Relaxed structures: P63/mmc Mg(10-10) on P63/mmc Lu(10-11)

4 cells of Mg(10-10) on 3 of Lu(10-11), with [2-423] along [1-10-1]; the film is strained by +0.2% and −0.6% in the plane and +0.3% along its normal. The learned potential PET-MAD placed the film on the substrate, for up to three pairs of terminations. DFT then relaxed up to 6 Å on each side of the interface, with the rest of the substrate held and the rest of the film rigid, and the same atoms of each slab alone.

The interface (Lu30Mg40), relaxed in r2SCAN+rVV10:
70
Lattice="-5.2497 -6.2451 0 5.2497 -6.2451 0 0 0 38.4" pbc="T T F"
Lu 0.005 -11.326 6.9
Lu -1.745 -5.08 6.9
Lu 1.755 -5.08 6.9
Lu -3.498 -7.956 7.344
Lu 0.002 -7.956 7.344
Lu 3.502 -7.956 7.344
Lu -1.749 -9.892 9.371
Lu 1.75 -9.892 9.371
Lu 0 -3.647 9.371
Lu -1.747 -6.53 9.847
Lu 1.753 -6.53 9.847
Lu 0.003 -0.285 9.847
Lu 0 -8.484 11.991
Lu -1.75 -2.239 11.991
Lu 1.75 -2.239 11.991
Lu -3.5 -5.116 12.432
Lu 0 -5.116 12.432
Lu 3.5 -5.116 12.432
Lu -1.783 -7.002 14.617
Lu 0.034 -0.758 14.617
Lu 1.751 -7.075 14.661
Lu 1.752 -3.727 14.959
Lu 0.023 -9.945 15.097
Lu -1.77 -3.7 15.098
Lu 0.021 -5.579 17.172
Lu 3.483 -5.578 17.173
Lu -1.817 -8.488 17.451
Lu -3.498 -5.566 17.518
Lu 0.074 -2.244 17.452
Lu 1.753 -8.404 17.8
Mg -0.526 -10.174 19.789
Mg -1.218 -3.929 19.789
Mg -0.817 -7.014 19.963
Mg 4.322 -7.014 19.963
Mg 1.752 -5.384 20.141
Mg 1.753 -2.37 20.45
Mg -3.497 -5.57 20.859
Mg 1.753 -8.52 20.985
Mg -0.909 -8.612 22.624
Mg -0.841 -5.472 22.607
Mg 4.347 -5.472 22.607
Mg -0.835 -2.367 22.624
Mg -3.497 -7.072 23.531
Mg 1.753 -3.921 23.454
Mg 1.753 -10.175 23.571
Mg 1.753 -7.008 23.556
Mg -0.872 -10.164 25.373
Mg -0.872 -7.042 25.373
Mg 4.377 -7.042 25.373
Mg -0.872 -3.919 25.373
Mg 1.753 -8.603 26.282
Mg -3.497 -5.48 26.282
Mg 1.753 -5.48 26.282
Mg 1.753 -2.358 26.282
Mg -0.869 -8.603 28.134
Mg -0.869 -5.48 28.134
Mg 4.381 -5.48 28.134
Mg -0.869 -2.358 28.134
Mg 1.756 -10.165 28.992
Mg -3.494 -7.042 28.992
Mg 1.756 -7.042 28.992
Mg 1.756 -3.919 28.992
Mg -0.867 -10.168 30.918
Mg -0.867 -7.045 30.918
Mg 4.383 -7.045 30.918
Mg -0.867 -3.923 30.918
Mg 1.759 -8.606 31.686
Mg -3.491 -5.483 31.686
Mg 1.759 -5.483 31.686
Mg 1.759 -2.36 31.686

The strained slab of P63/mmc Mg(10-10) alone (Mg40), relaxed in r2SCAN+rVV10:
40
Lattice="-5.2497 -6.2451 0 5.2497 -6.2451 0 0 0 25.6" pbc="T T F"
Mg -0.872 -10.198 6.902
Mg -0.872 -7.075 6.902
Mg 4.378 -7.075 6.902
Mg -0.872 -3.953 6.902
Mg 1.753 -8.637 7.65
Mg -3.497 -5.514 7.65
Mg 1.753 -5.514 7.65
Mg 1.753 -2.391 7.65
Mg -0.874 -8.636 9.658
Mg -0.874 -5.513 9.658
Mg 4.376 -5.514 9.658
Mg -0.874 -2.391 9.658
Mg 1.75 -10.197 10.48
Mg -3.5 -7.075 10.48
Mg 1.75 -7.075 10.48
Mg 1.75 -3.952 10.48
Mg -0.877 -10.197 12.344
Mg -0.877 -7.075 12.344
Mg 4.373 -7.075 12.344
Mg -0.877 -3.952 12.344
Mg 1.748 -8.636 13.254
Mg -3.502 -5.514 13.254
Mg 1.748 -5.514 13.254
Mg 1.748 -2.391 13.254
Mg -0.873 -8.636 15.106
Mg -0.873 -5.513 15.106
Mg 4.377 -5.514 15.106
Mg -0.873 -2.391 15.106
Mg 1.751 -10.198 15.964
Mg -3.499 -7.075 15.964
Mg 1.751 -7.075 15.964
Mg 1.751 -3.953 15.964
Mg -0.871 -10.201 17.89
Mg -0.871 -7.078 17.89
Mg 4.378 -7.078 17.89
Mg -0.871 -3.956 17.89
Mg 1.754 -8.639 18.657
Mg -3.496 -5.516 18.657
Mg 1.754 -5.516 18.657
Mg 1.754 -2.394 18.657
